Relaxed point defects in InAl4Sb5 (Imm2)

Each is one defect in a periodic cell, named by the atoms that it adds and removes. Nearby atoms may have rearranged, and its site needn't be the most stable one. Unless it was free, the lattice is the bulk crystal's, which may come from another functional.

One interstitial Fe atom (Al20FeIn5Sb25, charge -4), loosely relaxed in r2SCAN+rVV10:
51
Lattice="-8.803 0 6.2303 2.2007 11.0107 3.1152 -4.4015 0 -12.4606" pbc="T T T"
Sb -4.42 2.373 -10.816
Al -6.674 2.267 -9.357
Sb -6.611 0.018 -7.907
Sb -2.233 8.74 -7.806
Sb -6.601 4.413 -7.745
In -4.343 0.008 -6.258
Al -8.785 4.513 -6.156
Al -4.363 4.46 -6.233
Al -4.4 8.792 -6.221
Sb -8.817 2.29 -4.675
Sb -4.362 2.312 -4.64
Sb -4.419 6.628 -4.633
Sb -8.763 6.682 -4.592
Al -6.608 2.233 -3.185
In -6.718 10.974 -3.174
Al -10.989 2.347 -3.1
Al -2.138 2.351 -3.131
Al -10.994 6.539 -3.093
Al -6.591 6.56 -3.029
Al -2.251 6.6 -3.049
Sb -10.976 0.043 -1.783
Sb -2.18 0.028 -1.812
Sb -6.689 0.087 -1.608
Sb -6.597 4.337 -1.622
Sb -6.567 8.711 -1.464
Sb -2.18 8.752 -1.464
Sb -10.871 4.437 -1.432
Sb -2.316 4.438 -1.449
Al 0.147 8.766 -0.078
Al -0.059 4.507 0.03
Al -8.855 8.803 -0.042
Al -4.365 8.891 0.073
Al -8.61 4.584 0.197
Al -4.573 4.554 0.198
Fe -6.62 3.504 0.902
Sb -8.816 2.226 1.536
Sb -4.364 2.204 1.515
Sb 0.002 6.66 1.62
Sb -8.877 6.799 1.675
Sb -4.337 6.78 1.663
Al -6.604 5.318 2.215
Al -6.586 2.497 3.052
In -2.148 10.931 3.053
Al -2.176 6.606 3.167
In -6.732 10.801 3.29
Sb -6.645 0.115 4.383
Sb -6.57 8.309 4.578
Sb -6.6 4.478 4.839
Sb -2.223 8.705 4.777
In -8.803 0.09 6.178
Al -4.538 8.804 6.193

One interstitial Fe atom (Al20FeIn5Sb25, charge -3, atomic moments summing to 1.3 μB), loosely relaxed in r2SCAN+rVV10:
51
Lattice="-8.803 0 6.2303 2.2007 11.0107 3.1152 -4.4015 0 -12.4606" pbc="T T T"
Sb -4.402 2.367 -10.83
Al -6.606 2.289 -9.314
Sb -6.605 0.027 -7.9
Sb -2.221 8.739 -7.788
Sb -6.592 4.444 -7.735
In -4.365 0.014 -6.227
Al -8.796 4.512 -6.179
Al -4.36 4.475 -6.224
Al -4.399 8.804 -6.225
Sb -8.822 2.31 -4.668
Sb -4.383 2.336 -4.622
Sb -4.409 6.645 -4.631
Sb -8.78 6.684 -4.612
Al -6.624 2.256 -3.165
In -6.705 11 -3.17
Al -10.988 2.326 -3.093
Al -2.169 2.338 -3.101
Al -10.991 6.545 -3.089
Al -6.597 6.617 -3.066
Al -2.236 6.598 -3.052
Sb -2.194 0.031 -1.763
Sb -10.991 0.036 -1.749
Sb -6.676 0.075 -1.641
Sb -6.608 4.404 -1.632
Sb -2.295 4.438 -1.456
Sb -6.578 8.735 -1.467
Sb -2.168 8.744 -1.46
Sb -10.894 4.428 -1.45
Al 0.142 8.776 -0.053
Al -0.041 4.506 0.021
Al -8.846 8.792 -0.019
Al -4.364 8.857 0.054
Al -8.663 4.534 0.179
Al -4.534 4.535 0.158
Fe -6.595 3.414 0.828
Sb -8.858 2.206 1.549
Sb -4.326 2.236 1.593
Sb 0.011 6.659 1.616
Sb -8.858 6.755 1.667
Sb -4.349 6.751 1.651
Al -6.602 5.285 2.184
Al -6.623 2.443 3.059
In -2.18 10.971 3.081
Al -2.176 6.619 3.152
In -6.694 10.803 3.247
Sb -6.648 0.09 4.402
Sb -6.588 8.347 4.573
Sb -6.604 4.469 4.799
Sb -2.224 8.721 4.769
In -8.798 0.074 6.194
Al -4.538 8.804 6.181

One interstitial Fe atom (Al20FeIn5Sb25, charge -1, atomic moments summing to 2.6 μB), loosely relaxed in r2SCAN+rVV10:
51
Lattice="-8.803 0 6.2303 2.2007 11.0107 3.1152 -4.4015 0 -12.4606" pbc="T T T"
Sb -4.393 2.368 -10.837
Al -6.572 2.299 -9.297
Sb -6.612 0.03 -7.911
Sb -2.222 8.735 -7.765
Sb -6.591 4.45 -7.735
In -8.875 0.009 -6.265
In -4.383 0.013 -6.23
Al -8.786 4.505 -6.192
Al -4.372 4.489 -6.218
Al -4.402 8.802 -6.221
Sb -8.828 2.326 -4.658
Sb -4.394 2.34 -4.638
Sb -4.393 6.647 -4.623
Sb -8.797 6.668 -4.623
Al -6.621 2.243 -3.167
Al -10.99 2.317 -3.086
Al -2.221 2.323 -3.076
Al -10.999 6.566 -3.09
Al -6.602 6.664 -3.106
Al -2.225 6.604 -3.049
Sb -10.991 0.042 -1.717
Sb -2.175 0.022 -1.748
Sb -6.654 0.053 -1.669
Sb -6.611 4.42 -1.632
Sb -10.938 4.434 -1.475
Sb -2.248 4.439 -1.472
Sb -6.596 8.746 -1.473
Sb -2.171 8.743 -1.465
Al 0.132 8.781 -0.056
In 0.001 0.063 -0.002
Al -0.023 4.514 0.032
Al -8.839 8.808 -0.009
Al -4.376 8.835 0.023
Al -8.737 4.577 0.14
Al -4.464 4.57 0.125
Fe -6.607 3.336 0.783
Sb -8.864 2.215 1.567
Sb -4.343 2.231 1.596
Sb 0.006 6.667 1.613
Sb -4.368 6.741 1.654
Sb -8.841 6.753 1.671
Al -6.61 5.309 2.197
In -2.179 10.947 3.061
Al -6.616 2.385 3.163
Al -2.174 6.617 3.152
In -6.651 10.807 3.204
Sb -6.642 0.034 4.459
Sb -6.596 8.384 4.568
Sb -6.601 4.477 4.783
Sb -2.223 8.719 4.769
Al -4.531 8.789 6.176

One interstitial Fe atom (Al20FeIn5Sb25, charge +3, atomic moments summing to 4.1 μB), relaxed in r2SCAN+rVV10:
51
Lattice="-8.803 0 6.2303 2.2007 11.0107 3.1152 -4.4015 0 -12.4606" pbc="T T T"
Sb -4.398 2.303 -10.862
Fe -4.412 0.005 -9.436
Al -6.656 2.293 -9.348
Sb -6.599 4.406 -7.746
Sb -2.19 8.701 -7.745
Al -8.813 4.473 -6.242
Al -4.406 4.464 -6.232
Al -4.446 8.714 -6.237
In -8.913 0.008 -6.138
Sb -4.408 11.002 -4.809
Sb -8.783 6.624 -4.651
Sb -4.391 2.349 -4.622
Sb -8.767 2.351 -4.634
Sb -4.384 6.599 -4.631
Al -10.997 6.503 -3.186
Al -2.193 2.246 -3.118
Al -10.955 2.316 -3.12
Al -6.585 2.271 -3.104
Al -6.596 6.543 -3.125
Al -2.188 6.536 -3.117
In -2.205 11.004 -2.995
Sb -10.995 0.013 -1.699
Sb -11.002 4.435 -1.504
Sb -6.58 4.408 -1.53
Sb -2.211 4.376 -1.525
Sb -2.201 8.642 -1.504
Sb -6.567 8.669 -1.526
Al 0.003 4.517 -0.066
Al -8.774 4.468 -0.024
Al -4.397 4.461 0.003
Al -8.751 8.727 -0.001
Al -4.395 8.738 0.015
Al 0.003 8.731 -0.014
In -8.7 0.009 0.096
Sb -4.423 11.008 1.371
Sb -0.055 10.986 1.384
Sb -4.408 2.308 1.573
Sb -8.817 2.355 1.597
Sb -8.801 6.594 1.589
Sb -4.399 6.594 1.592
Sb -0.023 6.593 1.602
Al -6.602 2.286 3.082
Al -2.22 6.548 3.119
Al -6.597 6.56 3.1
In -2.242 11.008 3.112
Sb -6.562 0.006 4.459
Sb -6.594 4.398 4.692
Sb -6.611 8.663 4.715
Sb -2.202 8.691 4.689
In -8.805 -0.001 6.091
Al -4.396 8.741 6.198

One interstitial Fe atom (Al40FeIn10Sb50, atomic moments summing to 2.2 μB), relaxed in r2SCAN+rVV10:
101
Lattice="2.2007 -11.0107 9.3455 8.803 0 -12.4606 6.6022 11.0107 9.3455" pbc="T T T"
Sb 6.601 -0.008 -7.95
Sb 11.006 4.396 -7.755
Al 8.788 -4.453 -6.219
In 8.803 -0.011 -6.233
Sb 8.795 -6.605 -4.632
Sb 8.797 -2.319 -4.623
Sb 8.803 2.309 -4.634
Sb 13.225 6.604 -4.63
Al 11 -6.562 -3.107
Al 6.594 -2.264 -3.109
Al 11.002 -2.262 -3.116
Al 6.601 2.251 -3.121
Al 11.002 2.251 -3.119
Al 11.013 6.557 -3.111
Sb 2.191 0.019 -1.735
Sb 6.596 -0.004 -1.711
Sb 11.001 -0.004 -1.711
Sb 11.002 -8.699 -1.515
Sb 6.576 -4.406 -1.507
Sb 10.997 -4.407 -1.521
Sb 6.603 4.399 -1.528
Sb 11.006 4.4 -1.528
Sb 15.396 8.69 -1.518
Al 8.8 -8.758 -0.002
Al 4.365 -4.456 0.028
Al 8.79 -4.451 0.007
Al 13.201 -4.458 0.005
In 0.005 0 -0.009
In 4.379 0.007 -0.012
In 8.798 -0.001 0.003
In 13.203 -0.003 0.004
Al 8.804 4.451 0.002
Al 13.2 4.457 0.011
Al 13.199 8.734 0.008
Sb 4.407 -6.618 1.591
Sb 8.803 -6.608 1.59
Sb 4.409 -2.31 1.599
Sb 8.801 -2.314 1.601
Sb 13.208 -2.321 1.6
Sb 4.4 2.315 1.603
Sb 8.802 2.318 1.596
Sb 13.203 2.318 1.598
Sb 8.802 6.609 1.586
Sb 13.195 6.599 1.603
Al 11.004 -6.565 3.12
Al 6.607 -6.548 3.128
Al 2.199 -2.291 3.091
Al 6.606 -2.272 3.123
Al 11.005 -2.26 3.11
Al 15.41 -2.263 3.114
Al 2.198 2.245 3.114
Al 6.603 2.256 3.111
Al 11.001 2.255 3.11
Al 15.404 2.265 3.111
Al 6.603 6.564 3.118
Al 10.994 6.559 3.125
Sb 2.195 -0.028 4.498
Sb 6.596 -0.004 4.511
Sb 11.004 -0.002 4.513
Sb 15.406 0.001 4.509
Sb 6.601 -8.691 4.709
Sb 2.199 -4.392 4.727
Sb 6.615 -4.405 4.72
Sb 11.013 -4.406 4.702
Sb 6.604 4.406 4.701
Sb 11.001 4.401 4.704
Sb 11.001 8.698 4.715
Al 4.394 -8.734 6.213
Al 8.817 -4.453 6.24
Al 4.414 -4.45 6.238
In 4.39 -0.009 6.224
In 8.799 -0.006 6.223
In 13.204 -0.001 6.228
Al 8.802 4.437 6.237
Al 4.405 4.452 6.236
Al 13.194 4.453 6.245
Al 8.801 8.769 6.227
Sb 4.401 -6.601 7.824
Sb 4.401 -2.316 7.832
Sb 8.805 -2.314 7.827
Sb 13.208 -2.316 7.826
Sb 4.395 2.312 7.822
Sb 8.8 2.305 7.82
Sb 13.202 2.312 7.831
Sb 8.801 6.608 7.807
Al 6.604 -2.26 9.341
Al 11.005 -2.256 9.338
Al 6.604 2.246 9.324
Al 10.993 2.253 9.33
Al 6.604 -6.562 9.352
Al 6.626 6.549 9.364
Sb 6.599 -0.001 10.744
Sb 10.998 0.002 10.742
Sb 6.602 -4.405 10.936
Sb 6.595 4.387 10.929
Fe 8.804 6.582 10.879
Al 8.799 4.489 12.448
In 8.798 0.015 12.461
In 13.199 -0.001 12.458
Sb 8.795 2.346 14.044
Sb 8.805 -2.306 14.055

One interstitial Fe atom (Al40FeIn10Sb50, charge +1, atomic moments summing to 2.9 μB), relaxed in r2SCAN+rVV10:
101
Lattice="2.2007 -11.0107 9.3455 8.803 0 -12.4606 6.6022 11.0107 9.3455" pbc="T T T"
Sb 6.61 -0.007 -7.96
Sb 10.996 4.421 -7.745
Al 8.781 -4.45 -6.22
In 8.768 0.011 -6.196
Sb 8.804 -6.601 -4.635
Sb 8.809 -2.316 -4.625
Sb 8.789 2.326 -4.612
Sb 13.194 6.623 -4.644
Al 11.002 -6.562 -3.106
Al 6.597 -2.251 -3.123
Al 11.004 -2.256 -3.107
Al 6.589 2.258 -3.102
Al 10.995 2.255 -3.111
Al 10.998 6.56 -3.103
Sb 2.192 0.017 -1.737
Sb 6.595 -0.007 -1.704
Sb 10.997 0.001 -1.71
Sb 10.998 -8.7 -1.511
Sb 6.609 -4.395 -1.527
Sb 11.001 -4.406 -1.522
Sb 6.597 4.408 -1.521
Sb 11.004 4.402 -1.525
Sb 15.45 8.681 -1.503
Al 8.799 -8.752 -0.001
Al 4.4 -4.485 -0.023
Al 8.804 -4.449 0.012
Al 13.201 -4.442 0.006
In 0.016 0.006 -0.009
In 4.373 0.007 -0.012
In 8.799 0.004 0.004
In 13.193 0.002 0.003
Al 8.799 4.454 0.003
Al 13.184 4.459 0.028
Al 13.211 8.728 0.009
Sb 4.416 -6.627 1.586
Sb 8.8 -6.606 1.589
Sb 4.354 -2.329 1.612
Sb 8.784 -2.31 1.595
Sb 13.189 -2.309 1.598
Sb 4.402 2.315 1.603
Sb 8.8 2.321 1.593
Sb 13.206 2.313 1.603
Sb 8.802 6.611 1.582
Sb 13.192 6.603 1.607
Al 6.619 -6.551 3.14
Al 10.994 -6.557 3.13
Al 6.592 -2.281 3.124
Al 10.987 -2.253 3.112
Al 15.397 -2.245 3.101
Al 2.198 2.293 3.104
Al 6.605 2.262 3.11
Al 10.996 2.256 3.105
Al 15.398 2.26 3.124
Al 6.603 6.565 3.11
Al 10.988 6.56 3.122
In 11.003 11.005 3.106
Al 2.197 -2.158 3.218
Sb 6.584 -0.003 4.498
Sb 11.001 0.004 4.51
Sb 15.405 -0.003 4.526
Sb 2.196 0.083 4.578
Sb 6.604 -8.701 4.707
Sb 2.199 -4.377 4.707
Sb 6.617 -4.407 4.722
Sb 11.007 -4.397 4.703
Sb 6.598 4.414 4.7
Sb 11.007 4.403 4.696
Sb 11.004 8.695 4.709
Al 4.405 -8.733 6.218
Al 4.422 -4.447 6.237
Al 8.818 -4.449 6.245
In 8.795 -0.019 6.212
In 13.193 0.002 6.229
Al 8.803 4.419 6.217
Al 4.403 4.457 6.235
Al 13.198 4.452 6.234
Al 8.801 8.78 6.21
In 4.426 0.008 6.263
Sb 4.396 -6.598 7.821
Sb 4.397 -2.316 7.835
Sb 8.81 -2.311 7.83
Sb 13.223 -2.31 7.823
Sb 4.396 2.334 7.843
Sb 8.796 2.297 7.808
Sb 13.206 2.32 7.826
Sb 8.801 6.603 7.788
Al 6.607 -2.259 9.34
Al 11.016 -2.257 9.335
Al 6.612 2.241 9.326
Al 10.99 2.237 9.312
Al 6.597 6.53 9.321
Al 6.599 -6.557 9.351
Sb 6.592 -0.001 10.749
Sb 11.003 0.001 10.741
Sb 6.599 -4.403 10.938
Sb 6.587 4.393 10.937
Fe 8.81 6.624 10.908
In 8.801 0.003 12.452
Al 8.802 4.444 12.463
Sb 8.798 -2.312 14.055
Sb 8.795 2.321 14.065
